Relaxed surfaces of BeSiN2 (Pna21)

Miller indices refer to the conventional cell with roughly a = 4.9 Å, b = 5.7 Å, c = 4.6 Å. A slab's termination, or an adsorbate's site, needn't be the most stable one. Unless it was free, the lattice is the bulk crystal's, which may come from another functional.

A (120) slab (20 Be, 40 N and 20 Si atoms), relaxed in r2SCAN+rVV10:
80
Lattice="4.6224 0 0 0 11.3729 0 0 0 24.4196" pbc="T T F"
N 1.755 0.004 6.751
N 1.689 2.847 6.8
N 1.724 8.512 6.826
N 1.684 5.675 6.863
Si 0.17 0.054 7.016
Be 0.147 2.866 7.034
Be 0.107 5.658 7.069
Si 0.116 8.542 7.081
Be 2.312 1.466 7.358
Be 2.299 9.998 7.45
Si 2.264 4.207 7.544
N 4.003 9.981 7.49
N 4.039 1.438 7.628
Si 2.269 7.065 7.578
N 4.013 7.111 7.562
N 4.026 4.28 7.656
Si 4.609 1.454 9.323
Si 0.001 4.275 9.312
N 1.734 4.271 9.278
N 1.754 7.127 9.274
N 1.725 9.955 9.318
N 1.701 1.415 9.351
Be 0.021 7.095 9.37
Be 0.019 9.974 9.419
Si 2.274 0.01 10.12
N 4.022 0.025 10.121
Be 2.282 2.861 10.111
N 4.035 2.861 10.123
Be 2.297 5.673 10.114
N 4.057 5.688 10.142
Si 2.292 8.528 10.116
N 4.042 8.546 10.146
N 1.743 0.005 11.791
Be 4.613 0.007 11.803
N 1.733 2.846 11.82
Be 4.61 2.849 11.797
N 1.723 5.671 11.796
Si 4.607 5.696 11.8
N 1.727 8.523 11.763
Si 4.609 8.541 11.811
Si 2.298 1.418 12.609
Si 2.296 4.264 12.62
N 4.034 4.288 12.623
Be 2.299 7.111 12.623
N 4.045 7.114 12.599
Be 2.302 9.953 12.617
N 4.054 9.954 12.629
N 4.038 1.437 12.656
N 1.731 1.414 14.273
Si 4.603 1.431 14.303
N 1.746 4.271 14.277
Be 4.608 4.286 14.306
N 1.724 7.099 14.297
Be 4.593 7.099 14.309
N 1.71 9.935 14.298
Si 4.586 9.949 14.299
Be 2.332 2.865 15.049
Be 2.33 11.358 15.001
N 4.036 0.005 15.102
N 4.065 2.832 15.146
Si 2.313 5.684 15.108
N 4.045 5.689 15.141
Si 2.298 8.506 15.097
N 4.012 8.545 15.069
Si 4.581 2.894 16.842
N 1.715 5.679 16.764
N 1.728 8.521 16.792
N 1.702 2.848 16.858
Si 4.575 5.753 16.876
N 1.692 11.352 16.929
Be 4.61 11.334 16.97
Be 0.001 8.494 17.061
Si 2.428 1.417 17.339
Be 2.418 4.301 17.351
Be 2.458 7.093 17.386
Si 2.481 9.906 17.404
N 4.035 1.448 17.593
N 3.996 4.285 17.557
N 4 7.113 17.62
N 4.067 9.955 17.668

A (010) slab (8 Be, 16 N and 8 Si atoms), relaxed in r2SCAN+rVV10:
32
Lattice="4.6224 0 0 0 4.9256 0 0 0 23.688" pbc="T T F"
N 1.704 2.886 6.849
N 3.981 4.547 6.777
Si 0.072 3.108 7.028
Be 2.42 4.389 6.982
Be 4.607 0.424 8.161
Si 2.292 2.021 8.208
N 4.033 2.051 8.203
N 1.738 0.393 8.252
N 1.751 2.847 9.665
Be 4.621 2.861 9.711
Si 2.301 4.488 9.689
N 4.04 4.523 9.702
N 1.728 0.373 11.11
Si 4.611 0.405 11.12
Be 2.305 2.039 11.121
N 4.058 2.041 11.139
N 4.058 4.504 12.549
N 1.728 2.836 12.578
Si 4.611 2.868 12.568
Be 2.305 4.502 12.567
N 1.751 0.385 14.023
Be 4.621 0.398 13.977
Si 2.301 2.025 13.999
N 4.04 2.06 13.986
N 1.738 2.855 15.436
Be 4.607 2.887 15.527
Si 2.292 4.483 15.48
N 4.033 4.514 15.485
Si 0.072 0.646 16.66
Be 2.42 1.926 16.706
N 1.704 0.423 16.839
N 3.981 2.084 16.911

A (100) slab (12 Be, 24 N and 12 Si atoms), relaxed in r2SCAN+rVV10:
48
Lattice="4.6224 0 0 0 5.6831 0 0 0 26.8799" pbc="T T F"
N 4.033 2.142 6.827
N 3.997 5.007 6.806
Si 2.417 2.131 7.042
Be 2.457 4.988 7.032
Be 4.596 0.67 7.483
N 1.699 3.565 7.524
Si 4.57 3.633 7.519
N 1.719 0.714 7.63
Si 2.31 0.7 9.314
N 4.031 0.702 9.334
N 4.068 3.55 9.253
Be 2.338 3.55 9.344
N 1.744 2.119 10.125
Be 4.609 2.134 10.093
N 1.724 4.968 10.097
Si 4.598 4.955 10.111
Si 2.305 2.124 11.772
N 4.041 2.138 11.798
N 4.057 4.947 11.766
Be 2.309 4.963 11.792
N 1.746 0.715 12.614
Be 4.616 0.702 12.597
N 1.73 3.533 12.598
Si 4.612 3.547 12.622
Si 2.3 0.705 14.258
N 4.041 0.691 14.282
Be 2.304 3.543 14.283
N 4.057 3.557 14.266
N 1.746 2.106 15.114
Be 4.621 2.121 15.088
N 1.73 4.98 15.082
Si 4.616 4.966 15.107
Si 2.286 2.113 16.769
N 4.035 2.126 16.783
Be 2.298 4.975 16.787
N 4.056 4.961 16.755
Be 0.027 0.709 17.536
N 1.72 3.544 17.546
N 1.757 0.708 17.627
Si 4.621 3.542 17.566
N 4.03 3.555 19.25
N 4.01 0.724 19.355
Si 2.259 0.791 19.361
Be 2.285 3.512 19.397
Be 0.146 2.146 19.848
Si 0.106 4.973 19.838
N 1.686 2.166 20.074
N 1.722 4.983 20.052

A (010) slab (12 Be, 24 N and 12 Si atoms), relaxed in r2SCAN+rVV10 with the first 24 atoms held:
48
Lattice="4.6224 0 0 0 4.9256 0 0 0 29.3712" pbc="T T F"
N 1.734 0.395 11.123
Si 4.618 0.423 11.134
Be 2.31 2.055 11.135
N 4.058 2.052 11.145
N 4.058 4.515 12.543
N 1.734 2.858 12.565
Si 4.618 2.886 12.554
Be 2.31 4.518 12.553
N 1.747 0.411 13.986
Be 4.621 0.408 13.976
Si 2.307 2.04 13.975
N 4.045 2.068 13.965
N 1.747 2.873 15.385
Be 4.621 2.87 15.395
Si 2.307 4.503 15.396
N 4.045 4.53 15.407
N 1.734 0.395 16.806
Si 4.618 0.423 16.817
Be 2.31 2.055 16.818
N 4.058 2.052 16.828
N 1.734 2.858 18.248
Si 4.618 2.886 18.237
Be 2.31 4.518 18.236
N 4.058 4.515 18.226
N 3.986 4.567 6.785
N 1.709 2.906 6.857
Si 0.077 3.129 7.035
Be 2.424 4.41 6.991
Be 4.612 0.443 8.171
Si 2.297 2.041 8.217
N 4.037 2.071 8.21
N 1.743 0.413 8.262
Be 0.003 2.879 9.715
N 1.756 2.867 9.674
Si 2.306 4.509 9.699
N 4.046 4.543 9.711
Be 0.003 0.416 19.656
N 1.756 0.404 19.697
Si 2.306 2.046 19.672
N 4.046 2.08 19.66
N 1.743 2.876 21.109
Be 4.612 2.906 21.2
Si 2.297 4.504 21.154
N 4.037 4.534 21.161
Si 0.077 0.666 22.336
Be 2.424 1.947 22.38
N 1.709 0.444 22.514
N 3.986 2.104 22.586

A (120) slab (32 Be, 64 N and 32 Si atoms), relaxed in r2SCAN+rVV10 with the first 48 atoms held:
128
Lattice="4.6224 0 0 0 11.3729 0 0 0 31.8037" pbc="T T F"
Si 2.307 1.415 12.614
N 4.045 1.434 12.637
Si 2.307 4.258 12.614
N 4.045 4.288 12.619
Be 2.31 7.116 12.62
N 4.058 7.118 12.61
N 4.058 9.95 12.63
Be 2.31 9.958 12.622
N 1.734 1.419 14.244
Si 4.618 1.438 14.267
N 1.747 4.276 14.251
Be 4.621 4.269 14.259
N 1.747 7.108 14.271
Be 4.621 7.111 14.261
N 1.734 9.938 14.262
Si 4.618 9.968 14.267
Be 2.31 0.009 15.082
N 4.058 0.012 15.072
N 4.058 2.844 15.091
Be 2.31 2.851 15.084
Si 2.307 5.682 15.075
N 4.045 5.701 15.098
Si 2.307 8.525 15.075
N 4.045 8.554 15.08
N 1.747 0.002 16.732
Be 4.621 0.004 16.722
N 1.734 2.832 16.724
Si 4.618 2.861 16.728
N 1.734 5.686 16.705
Si 4.618 5.704 16.729
N 1.747 8.543 16.713
Be 4.621 8.535 16.72
Si 2.307 1.418 17.537
N 4.045 1.448 17.541
Be 2.31 4.276 17.543
N 4.058 4.278 17.533
Be 2.31 7.118 17.545
Si 2.307 9.948 17.536
N 4.058 7.11 17.552
N 4.045 9.967 17.56
N 1.747 1.436 19.174
Be 4.621 1.429 19.181
N 1.747 4.268 19.193
Be 4.621 4.271 19.183
N 1.734 7.098 19.185
Si 4.618 7.128 19.19
N 1.734 9.952 19.167
Si 4.618 9.971 19.19
N 1.762 0.005 6.742
N 1.697 2.848 6.794
N 1.732 8.513 6.817
N 1.693 5.676 6.854
Si 0.176 0.055 7.005
Be 0.155 2.867 7.027
Be 0.115 5.66 7.062
Si 0.124 8.544 7.071
Be 2.317 1.466 7.357
Be 2.305 10 7.442
Si 2.272 4.208 7.537
N 4.01 9.981 7.484
N 4.046 1.439 7.62
N 4.035 4.283 7.65
Si 2.277 7.067 7.569
N 4.022 7.113 7.556
N 1.711 1.414 9.337
Si 4.619 1.454 9.312
Si 0.011 4.277 9.305
N 1.743 4.274 9.271
N 1.763 7.128 9.265
N 1.734 9.955 9.308
Be 0.03 7.095 9.362
Be 0.028 9.975 9.408
Si 2.283 0.012 10.114
N 4.031 0.024 10.111
Be 2.29 2.86 10.106
N 4.046 2.862 10.113
Be 2.305 5.675 10.108
N 4.066 5.691 10.14
Si 2.299 8.53 10.107
N 4.05 8.545 10.142
Be 0.002 0.011 11.789
N 1.752 0.005 11.78
Be 0.002 2.845 11.782
N 1.747 2.844 11.806
N 1.736 5.673 11.788
Si 4.621 5.696 11.794
N 1.736 8.522 11.754
Si 4.62 8.543 11.801
Be 2.313 0.002 20.015
N 4.064 0.009 20.024
Si 2.309 2.843 20.003
N 4.047 2.864 20.05
Si 2.309 5.69 20.01
N 4.048 5.713 20.016
Be 2.313 8.541 20.022
N 4.059 8.542 19.998
Si 4.594 0.001 21.69
N 1.739 2.841 21.662
Si 4.61 2.856 21.696
N 1.755 5.695 21.664
Be 4.616 5.711 21.696
N 1.735 8.524 21.691
Be 4.602 8.526 21.698
N 1.72 11.362 21.693
Be 2.339 1.411 22.396
Be 2.341 4.291 22.442
N 4.045 1.431 22.496
N 4.074 4.258 22.538
Si 2.322 7.109 22.498
N 4.054 7.112 22.533
Si 2.308 9.932 22.492
N 4.022 9.972 22.466
N 1.71 4.273 24.248
Si 4.589 4.319 24.234
N 1.723 7.103 24.154
N 1.735 9.947 24.184
N 1.699 1.405 24.32
Si 4.584 7.178 24.266
Be 4.617 1.386 24.361
Be 0.006 9.92 24.446
Si 2.435 2.842 24.732
Be 2.427 5.726 24.742
Be 2.466 8.519 24.777
Si 2.487 11.331 24.798
N 4.004 5.71 24.949
N 4.043 2.873 24.987
N 4.008 8.538 25.009
N 4.073 0.008 25.062

A (100) slab (20 Be, 40 N and 20 Si atoms), relaxed in r2SCAN+rVV10 with the first 32 atoms held:
80
Lattice="4.6224 0 0 0 5.6831 0 0 0 36.7311" pbc="T T F"
Si 2.307 0.71 14.248
N 4.045 0.7 14.276
Be 2.31 3.553 14.264
N 4.058 3.563 14.261
N 1.747 2.12 15.082
Be 4.621 2.13 15.079
N 1.734 4.983 15.066
Si 4.618 4.973 15.094
Si 2.307 2.131 16.711
N 4.045 2.142 16.739
Be 2.31 4.972 16.726
N 4.058 4.962 16.724
N 1.747 0.722 17.545
Be 4.621 0.712 17.542
N 1.734 3.541 17.529
Si 4.618 3.552 17.557
Si 2.307 0.71 19.174
N 4.045 0.7 19.202
Be 2.31 3.553 19.189
N 4.058 3.563 19.186
N 1.747 2.12 20.008
Be 4.621 2.13 20.005
N 1.734 4.983 19.992
Si 4.618 4.973 20.02
Si 2.307 2.131 21.637
N 4.058 4.962 21.649
N 4.045 2.142 21.665
Be 2.31 4.972 21.652
N 1.747 0.722 22.47
Be 4.621 0.712 22.467
N 1.734 3.541 22.455
Si 4.618 3.552 22.483
N 4.036 2.147 6.818
N 4.001 5.012 6.796
Si 2.42 2.136 7.033
Be 2.461 4.992 7.023
Be 4.599 0.675 7.474
N 1.702 3.57 7.515
Si 4.574 3.638 7.51
N 1.721 0.719 7.622
N 4.07 3.555 9.245
Si 2.313 0.706 9.305
N 4.034 0.708 9.326
Be 2.341 3.555 9.335
N 1.747 2.125 10.116
Be 4.611 2.14 10.085
N 1.726 4.973 10.087
Si 4.6 4.96 10.103
Si 2.307 2.129 11.763
N 4.043 2.144 11.789
Be 2.312 4.969 11.781
N 4.06 4.953 11.758
N 1.749 0.72 12.605
Be 4.618 0.708 12.588
N 1.732 3.54 12.585
Si 4.613 3.552 12.615
Si 2.302 0.711 24.116
N 4.043 0.698 24.146
Be 2.307 3.549 24.143
N 4.06 3.561 24.126
Be 0 2.128 24.95
N 1.732 4.986 24.942
N 1.748 2.112 24.973
Si 4.618 4.971 24.968
Si 2.289 2.119 26.628
N 4.037 2.132 26.644
Be 2.3 4.981 26.646
N 4.058 4.966 26.615
Be 0.029 0.714 27.396
Si 0.001 3.548 27.426
N 1.723 3.55 27.405
N 1.759 0.714 27.486
N 4.033 3.56 29.109
N 4.013 0.728 29.216
Si 2.262 0.796 29.221
Be 2.288 3.517 29.257
Be 0.149 2.151 29.708
Si 0.109 4.977 29.698
N 1.689 2.171 29.935
N 1.725 4.988 29.913
